Crystal record: MnTiBr6 (R-3)

MnTiBr6 was built from MnTiF6 (R-3; itself a constructed crystal) by replacing F by Br.

r2SCAN: meta-GGA DFT (VASP), gave the structure
HSE06: hybrid DFT (VASP), at the r2SCAN geometry
PBEsol: plane-wave DFT (VASP), relaxed for itself

Computing times, on virtual CPUs of a shared AMD EPYC server
Method | k-points | One run
r2SCAN (VASP) | 5×5×5 | not given
r2SCAN (GPAW) | 5×5×5 | 11 min on 8 CPUs
PBEsol (VASP) | 5×5×5 | not given
SCAN (VASP) | 5×5×5 | not given
TASK (GPAW) | 5×5×5 | 7.5 min on 6 CPUs
TASK (VASP) | 5×5×5 | not given
HSE06 (VASP) | 3×3×3 | not given
PBEsol+DMFT (w2dynamics) | 6×6×6 | not given
One run is the wall time to compute the 8-atom cell from scratch, at fixed geometry with those k-points, plus any analysis of its bands, orbitals and charges, which differs between methods. DMFT's k-points and times are for primitive cells, which can have fewer atoms, and one run covers its bands and all the iterations of its loop.

The formation energy's elemental references include the Br2 molecule and antiferromagnetic fcc Mn. The spins were started parallel, and another order may lie lower.

The crystal is trigonal (R-3). Its primitive cell in JSON:
{"lattice_angstrom": [[3.2614, 1.883, 5.9017], [-3.2614, 1.883, 5.9017], [0.0, -3.7659, 5.9017]], "species": ["Br", "Br", "Br", "Br", "Br", "Br", "Ti", "Mn"], "fractional": [[0.1037, 0.4142, 0.7385], [0.8963, 0.5858, 0.2615], [0.4142, 0.7385, 0.1037], [0.5858, 0.2615, 0.8963], [0.7385, 0.1037, 0.4142], [0.2615, 0.8963, 0.5858], [0.5, 0.5, 0.5], [0.0, 0.0, 0.0]]}

Ti has 6 Br at 2.52 Å; Mn has 6 Br at 2.68 Å.

Property | r2SCAN | HSE06 | PBEsol
Band gap (eV) | 1.20 | 2.11 | 0.62
Formation energy (eV/atom) | −1.378 | n/a | −1.106
Spin moment per atom (μB) | 0.62 | 0.62 | 0.62
Volume per atom (Å³) | 27.18 | n/a | 25.70
Bulk modulus (GPa) | n/a | n/a | 27
Harmonic-mean electron mass (m_e) | n/a | n/a | 0.799

In r2SCAN the valence edge is mainly Br p and Mn d; the conduction edge is mainly Ti d. Dynamical mean-field theory (PBEsol+DMFT in w2dynamics; U = 6.8 eV and J = 0.76 eV on Mn d; U = 4.6 eV and J = 0.57 eV on Ti d; a static U of 3 eV on Br p) describes the paramagnet at 600 K. Such results depend on U and J, and a gap is typically 0.6 eV off. The paramagnet is an insulator, whose states are 16% Ti and Mn d just below the gap and 86% just above. It has a gap of about 1.8 eV and unscreened d moments of up to 4.8 μB.

At 0 K, PBEsol finds no imaginary vibration at the zone centre.